Relaxed structures: Fdd2 TiP2S6(110) on P42/mnm TiO2(110)

1 cell of TiP2S6(110) on 7 of TiO2(110), with [1-10] along [1-10]; the film is strained by −1.7% and −3.5% in the plane and +1.0% along its normal. The learned potential PET-MAD placed the film on the substrate, for up to three pairs of terminations. DFT then relaxed up to 6 Å on each side of the interface, with the rest of the substrate held and the rest of the film rigid, and the same atoms of each slab alone.

The interface (168 O, 24 P, 72 S and 96 Ti atoms), relaxed in r2SCAN+rVV10:
360
Lattice="0 6.4877 0 -20.7019 0 0 0 0 53.76" pbc="T T F"
O -20.692 6.484 7.335
O -17.734 6.484 7.335
O -14.777 6.484 7.335
O -11.819 6.484 7.335
O -8.862 6.484 7.335
O -5.905 6.484 7.335
O -2.947 6.484 7.335
Ti -19.205 0.003 8.397
Ti -16.248 0.003 8.397
Ti -13.29 0.003 8.397
Ti -10.333 0.003 8.397
Ti -7.375 0.003 8.397
Ti -4.418 0.003 8.397
Ti -1.461 0.003 8.397
O -19.218 2.026 8.463
O -16.261 2.026 8.463
O -13.303 2.026 8.463
O -10.346 2.026 8.463
O -7.389 2.026 8.463
O -4.431 2.026 8.463
O -1.474 2.026 8.463
O -19.217 4.46 8.469
O -16.26 4.46 8.469
O -13.302 4.46 8.469
O -10.345 4.46 8.469
O -7.388 4.46 8.469
O -4.43 4.46 8.469
O -1.473 4.46 8.469
Ti -20.698 3.245 8.791
Ti -17.741 3.245 8.791
Ti -14.784 3.245 8.791
Ti -11.826 3.245 8.791
Ti -8.869 3.245 8.791
Ti -5.911 3.245 8.791
Ti -2.954 3.245 8.791
O -17.744 0.003 9.874
O -14.787 0.003 9.874
O -11.829 0.003 9.874
O -8.872 0.003 9.874
O -5.915 0.003 9.874
O -2.957 0.003 9.874
O 0 0.003 9.874
O -17.744 3.242 10.588
O -14.787 3.242 10.588
O -11.83 3.242 10.588
O -8.872 3.242 10.588
O -5.915 3.242 10.588
O -2.957 3.242 10.588
O 0 3.242 10.588
Ti -20.69 6.487 11.726
Ti -17.733 6.487 11.726
Ti -14.775 6.487 11.726
Ti -11.818 6.487 11.726
Ti -8.861 6.487 11.726
Ti -5.903 6.487 11.726
Ti -2.946 6.487 11.726
O -19.224 1.298 11.835
O -16.266 1.298 11.835
O -13.309 1.298 11.835
O -10.351 1.298 11.835
O -7.394 1.298 11.835
O -4.436 1.298 11.835
O -1.479 1.298 11.835
O -19.224 5.187 11.834
O -16.267 5.187 11.834
O -13.309 5.187 11.834
O -10.352 5.187 11.834
O -7.394 5.187 11.834
O -4.437 5.187 11.834
O -1.48 5.187 11.834
Ti -19.224 3.243 11.946
Ti -16.266 3.243 11.946
Ti -13.309 3.243 11.946
Ti -10.351 3.243 11.946
Ti -7.394 3.243 11.946
Ti -4.437 3.243 11.946
Ti -1.479 3.243 11.946
O -17.744 3.244 13.122
O -14.787 3.244 13.122
O -11.83 3.244 13.122
O -8.872 3.244 13.122
O -5.915 3.244 13.122
O -2.957 3.244 13.122
O 0 3.244 13.122
O -17.744 0 13.826
O -14.787 0 13.826
O -11.83 0 13.826
O -8.872 0 13.826
O -5.915 0 13.826
O -2.957 0 13.826
O 0 0 13.826
Ti -19.223 0 15.096
Ti -16.266 0 15.096
Ti -13.308 0 15.096
Ti -10.351 0 15.096
Ti -7.394 0 15.096
Ti -4.436 0 15.096
Ti -1.479 0 15.096
O -19.223 1.974 15.096
O -16.266 1.974 15.096
O -13.308 1.974 15.096
O -10.351 1.974 15.096
O -7.394 1.974 15.096
O -4.436 1.974 15.096
O -1.479 1.974 15.096
Ti -17.744 3.244 15.096
Ti -14.787 3.244 15.096
Ti -11.83 3.244 15.096
Ti -8.872 3.244 15.096
Ti -5.915 3.244 15.096
Ti -2.957 3.244 15.096
Ti 0 3.244 15.096
O -19.223 4.514 15.096
O -16.266 4.514 15.096
O -13.308 4.514 15.096
O -10.351 4.514 15.096
O -7.394 4.514 15.096
O -4.436 4.514 15.096
O -1.479 4.514 15.096
O -17.744 0 16.366
O -14.787 0 16.366
O -11.83 0 16.366
O -8.872 0 16.366
O -5.915 0 16.366
O -2.957 0 16.366
O 0 0 16.366
O -17.744 3.244 17.07
O -14.787 3.244 17.07
O -11.83 3.244 17.07
O -8.872 3.244 17.07
O -5.915 3.244 17.07
O -2.957 3.244 17.07
O 0 3.244 17.07
Ti -17.744 0 18.34
Ti -14.787 0 18.34
Ti -11.83 0 18.34
Ti -8.872 0 18.34
Ti -5.915 0 18.34
Ti -2.957 0 18.34
Ti 0 0 18.34
O -19.223 1.27 18.34
O -16.266 1.27 18.34
O -13.308 1.27 18.34
O -10.351 1.27 18.34
O -7.394 1.27 18.34
O -4.436 1.27 18.34
O -1.479 1.27 18.34
Ti -19.223 3.244 18.34
Ti -16.266 3.244 18.34
Ti -13.308 3.244 18.34
Ti -10.351 3.244 18.34
Ti -7.394 3.244 18.34
Ti -4.436 3.244 18.34
Ti -1.479 3.244 18.34
O -19.223 5.218 18.34
O -16.266 5.218 18.34
O -13.308 5.218 18.34
O -10.351 5.218 18.34
O -7.394 5.218 18.34
O -4.436 5.218 18.34
O -1.479 5.218 18.34
O -17.744 3.244 19.61
O -14.787 3.244 19.61
O -11.83 3.244 19.61
O -8.872 3.244 19.61
O -5.915 3.244 19.61
O -2.957 3.244 19.61
O 0 3.244 19.61
O -17.744 0 20.314
O -14.787 0 20.314
O -11.83 0 20.314
O -8.872 0 20.314
O -5.915 0 20.314
O -2.957 0 20.314
O 0 0 20.314
Ti -10.356 0.008 21.509
Ti -7.388 0.004 21.503
Ti -1.439 0.009 21.532
Ti -2.965 3.244 21.533
Ti -16.31 6.484 21.532
Ti -13.329 6.485 21.478
Ti -4.413 6.487 21.505
Ti -19.212 0.008 21.575
O -19.229 1.957 21.588
O -16.263 1.955 21.586
O -13.301 1.955 21.579
O -10.341 1.96 21.613
O -7.386 1.965 21.617
O -4.446 1.965 21.617
O -1.499 1.96 21.569
Ti -17.733 3.241 21.642
Ti -14.773 3.235 21.582
Ti -0.003 3.249 21.573
O -19.24 4.524 21.609
O -16.257 4.523 21.597
O -13.31 4.527 21.589
O -10.342 4.537 21.613
O -7.387 4.537 21.617
O -4.442 4.533 21.621
O -1.487 4.528 21.594
Ti -11.834 3.245 21.69
Ti -5.94 3.244 21.71
Ti -8.885 3.255 21.668
O -14.752 0 22.837
O -11.829 0 22.861
O -8.868 0.02 22.877
O -5.926 0.013 22.877
O -2.967 0.01 22.894
O -0.016 0.019 22.904
O -17.734 6.481 22.864
O -2.945 3.236 23.539
O -0.038 3.173 23.536
O -17.737 3.221 23.569
O -14.757 3.198 23.554
O -11.848 3.245 23.582
O -8.857 3.26 23.615
O -5.955 3.26 23.686
Ti -14.771 6.475 24.626
Ti -8.888 0.033 24.675
Ti -5.931 0.023 24.668
Ti -19.308 3.185 24.745
Ti -4.287 3.262 24.733
Ti -11.835 6.484 24.658
Ti -2.961 6.484 24.692
O -16.218 1.21 24.834
Ti -16.112 3.172 24.826
O -19.201 5.194 24.844
O -16.202 5.183 24.796
Ti -17.713 6.388 24.765
Ti -20.688 6.461 24.752
O -1.483 5.245 24.926
O -19.185 1.191 24.954
O -13.295 1.212 24.992
O -10.366 1.233 24.987
O -1.497 1.212 25.017
O -4.467 1.267 24.969
Ti -1.449 3.23 25.034
Ti -10.408 3.256 25.025
O -13.293 5.25 24.979
O -10.347 5.281 24.994
O -7.42 5.291 25.005
O -4.482 5.262 24.982
O -7.396 1.259 25.058
Ti -13.285 3.238 25.052
Ti -7.534 3.279 25.061
O -20.627 3.282 26.015
O -2.993 3.309 26.006
O -14.826 3.229 26.079
O -11.847 3.245 26.141
O -8.967 3.244 26.146
O -17.802 3.097 26.18
O -6.395 3.442 26.699
S -17.05 6.104 27.243
S -20.288 6.29 27.627
S -18.139 2.847 27.742
S -2.544 5.657 27.866
P -18.486 0.766 27.964
S -4.508 1.874 28.008
S -1.262 2.333 28.218
Ti -6.316 3.344 28.478
P -2.999 2.476 29.182
Ti -1.141 0.334 29.48
P -3.191 4.643 29.489
S -8.187 4.299 29.794
S -5.152 4.923 29.921
S -6.702 1.474 30.002
P -18.452 0.546 30.172
S -11.706 4.497 30.542
S -18.259 5.042 30.475
S -9.951 1.539 30.566
S -13.161 1.486 30.69
S -15.056 4.659 30.703
P -8.21 2.53 30.828
S -20.177 1.278 30.924
S -16.823 1.469 30.864
S -2.818 1.45 30.901
S -1.784 4.95 30.913
P -13.31 4.816 31.713
Ti -11.479 2.615 32.067
Ti -16.643 5.85 32.107
P -13.313 0.403 32.378
P -8.116 2.569 33.166
S -15.047 0.589 33.409
S -16.852 3.812 33.394
S -13.112 3.761 33.424
S -11.701 0.699 33.538
S -7.972 0.615 33.644
S -9.847 3.521 33.636
S -20.171 3.843 33.64
S -1.341 0.112 33.737
S -18.3 0.245 33.669
S -4.693 0.29 33.87
S -6.515 3.504 33.924
S -2.776 3.579 33.851
P -18.448 4.779 34.141
P -2.95 0.425 34.897
Ti -6.313 1.452 35.239
Ti -1.096 4.688 35.23
P -2.968 2.506 35.546
P -18.467 4.66 36.34
S -4.696 2.679 36.583
S -6.501 5.903 36.568
S -2.761 5.851 36.598
S -1.351 2.789 36.712
S -7.949 2.335 36.843
S -18.323 2.706 36.818
S -20.198 5.611 36.809
S -9.82 5.933 36.814
S -11.692 2.203 36.911
S -15.044 2.381 37.044
S -13.127 5.67 37.025
S -16.866 5.595 37.098
P -8.097 0.382 37.315
P -13.301 2.515 38.071
Ti -11.447 0.291 38.404
Ti -16.664 3.542 38.413
P -13.319 4.596 38.72
P -8.116 0.263 39.514
S -16.852 1.506 39.742
S -13.112 1.454 39.772
S -15.047 4.77 39.757
S -11.701 4.88 39.886
S -9.847 1.214 39.983
S -20.171 1.536 39.988
S -18.3 4.426 40.017
S -7.972 4.796 39.992
S -1.341 4.294 40.085
S -2.776 1.273 40.199
S -4.693 4.472 40.218
S -6.515 1.198 40.272
P -18.448 2.473 40.489
P -2.966 4.614 41.234
Ti -1.121 2.389 41.56
Ti -6.352 5.615 41.644
P -2.975 0.201 41.909
P -18.409 2.594 42.707
S -6.404 3.533 42.802
S -2.766 3.534 42.926
S -4.684 0.347 42.964
S -1.342 0.507 43.06
S -16.858 3.847 43.12
S -20.189 3.356 43.202
S -14.8 6.263 43.174
S -13.564 2.961 43.251
S -11.411 6.158 43.332
S -7.914 6.37 43.272
S -17.852 0.775 43.425
S -9.629 3.391 43.437
Ti -15.743 1.877 43.783
P -7.894 4.407 43.861
P -13.116 6.414 44.337
P -13.241 2.026 45.014
Ti -10.991 4.477 45.054
S -15.067 2.01 46
S -13.115 5.301 45.998
S -11.609 2.359 46.13
P -7.515 4.202 46.07
S -7.607 2.31 46.449
S -9.488 5.179 46.492
S -6.117 5.435 46.548

The strained slab of Fdd2 TiP2S6(110) alone (24 P, 72 S and 12 Ti atoms), relaxed in r2SCAN+rVV10:
108
Lattice="0 6.4877 0 -20.7019 0 0 0 0 33.6" pbc="T T F"
S -19.445 1.672 6.949
S -16.607 6.111 6.908
S -1.361 2.719 7.539
S -2.738 6.293 7.529
P -18.333 0.093 7.582
S -4.836 3.082 7.638
S -19.87 5.186 7.724
Ti -0.518 0.532 8.333
P -2.995 3.103 8.629
P -2.851 5.216 9.229
P -18.315 0.43 9.839
Ti -5.476 3.247 9.853
S -20.031 1.463 10.252
S -7.574 4.348 10.333
S -4.597 5.397 10.316
S -1.245 5.632 10.312
S -3.349 2.201 10.417
S -9.864 1.726 10.54
S -6.547 1.291 10.604
S -18.294 5.013 10.615
S -16.761 1.374 10.725
S -11.709 4.535 10.664
S -13.115 1.507 10.786
S -15.06 4.643 10.8
P -8.104 2.521 11.051
P -13.338 4.851 11.807
Ti -16.709 5.891 12.123
Ti -11.497 2.652 12.178
P -13.336 0.432 12.486
P -8.123 2.597 13.267
S -15.054 0.616 13.509
S -16.859 3.84 13.495
S -13.119 3.788 13.524
S -11.709 0.726 13.638
S -7.979 0.643 13.745
S -9.854 3.548 13.736
S -20.178 3.87 13.741
S -1.348 0.14 13.837
S -18.307 0.272 13.769
S -4.7 0.318 13.971
S -6.522 3.532 14.025
S -2.783 3.607 13.952
P -18.455 4.807 14.242
P -2.957 0.452 14.997
Ti -6.32 1.48 15.34
Ti -1.103 4.716 15.331
P -2.975 2.533 15.647
P -18.474 4.688 16.441
S -4.703 2.707 16.683
S -6.508 5.931 16.669
S -2.768 5.879 16.698
S -1.358 2.817 16.812
S -7.956 2.363 16.943
S -18.33 2.733 16.919
S -20.205 5.639 16.91
S -9.827 5.961 16.915
S -11.699 2.231 17.011
S -15.051 2.409 17.145
S -13.134 5.698 17.126
S -16.873 5.622 17.199
P -8.104 0.41 17.416
P -13.308 2.543 18.171
Ti -11.454 0.319 18.505
Ti -16.671 3.57 18.514
P -13.326 4.624 18.821
P -8.123 0.291 19.615
S -16.859 1.534 19.843
S -13.119 1.482 19.872
S -15.054 4.798 19.857
S -11.709 4.908 19.986
S -9.854 1.242 20.084
S -20.178 1.564 20.089
S -18.307 4.454 20.117
S -7.979 4.824 20.093
S -1.348 4.322 20.185
S -2.783 1.301 20.3
S -4.7 4.5 20.319
S -6.522 1.225 20.373
P -18.455 2.501 20.59
P -2.973 4.641 21.334
Ti -1.129 2.417 21.661
Ti -6.359 5.643 21.745
P -2.982 0.229 22.01
P -18.416 2.622 22.808
S -6.411 3.56 22.902
S -2.773 3.562 23.026
S -4.691 0.375 23.065
S -1.349 0.535 23.161
S -16.865 3.875 23.221
S -20.196 3.384 23.303
S -14.807 6.29 23.274
S -13.571 2.989 23.352
S -11.418 6.186 23.432
S -7.921 6.398 23.372
S -17.859 0.803 23.526
S -9.636 3.419 23.537
Ti -15.75 1.905 23.884
P -7.901 4.435 23.962
P -13.123 6.442 24.438
P -13.248 2.054 25.115
Ti -10.998 4.505 25.155
S -15.074 2.038 26.101
S -13.122 5.328 26.099
S -11.616 2.387 26.23
P -7.522 4.23 26.171
S -7.615 2.338 26.55
S -9.495 5.206 26.593
S -6.124 5.463 26.649
